Relaxed surfaces of NiB (Cmcm)

Miller indices refer to the conventional cell with roughly a = 2.9 Å, b = 7.3 Å, c = 3.0 Å. A slab's termination, or an adsorbate's site, needn't be the most stable one. Unless it was free, the lattice is the bulk crystal's, which may come from another functional.

A (010) slab with S added as an adsorbate (B30Ni30S), relaxed in r2SCAN with the first 30 atoms held:
61
Lattice="-5.8343 2.9639 0 -2.9172 -5.9277 0 0 0 23.4317" pbc="T T F"
Ni -2.917 -5.187 5.867
Ni -5.834 -2.223 5.867
Ni -2.917 -2.223 5.867
Ni -5.834 0.741 5.867
Ni -2.917 0.741 5.867
B -4.376 -3.705 6.259
B -7.293 -0.741 6.259
B -4.376 -0.741 6.259
B -1.459 -0.741 6.259
B -4.376 2.223 6.259
B -7.293 -2.223 7.285
B -4.376 -2.223 7.285
B -1.459 -2.223 7.285
B -4.376 0.741 7.285
B -1.459 0.741 7.285
Ni -5.834 -3.705 7.909
Ni -2.917 -3.705 7.909
Ni -5.834 -0.741 7.909
Ni -2.917 -0.741 7.909
Ni -5.834 2.223 7.909
Ni -7.293 -2.223 9.391
Ni -4.376 -2.223 9.391
Ni -1.459 -2.223 9.391
Ni -4.376 0.741 9.391
Ni -1.459 0.741 9.391
B -5.834 -3.705 9.969
B -2.917 -3.705 9.969
B -5.834 -0.741 9.969
B -2.917 -0.741 9.969
B -5.834 2.223 9.969
B -2.917 -5.187 10.959
B -5.837 -2.222 10.957
B -2.917 -2.223 10.963
B -5.834 0.741 10.963
B -2.914 0.74 10.957
Ni -4.374 -3.702 11.536
Ni -1.453 -0.752 11.545
Ni -7.299 -0.731 11.544
Ni -4.376 -0.741 11.536
Ni -4.377 2.22 11.536
Ni -2.918 -5.187 13.026
Ni -5.853 -2.213 13.018
Ni -2.939 -2.221 13.042
Ni -5.812 0.739 13.042
Ni -2.898 0.733 13.016
B -4.384 -3.698 13.63
B -7.299 -0.757 13.648
B -4.375 -0.741 13.625
B -4.367 2.215 13.631
B -1.451 -0.726 13.651
B -4.41 -2.223 14.647
B -1.458 -2.224 14.607
B -4.34 0.74 14.645
B -4.376 -5.179 14.658
B -7.293 -2.231 14.658
Ni -5.834 -3.706 15.067
Ni -2.992 -3.742 15.123
Ni -5.763 -0.768 15.116
Ni -2.989 -0.715 15.114
Ni -5.757 2.257 15.125
S -1.444 -2.217 16.477
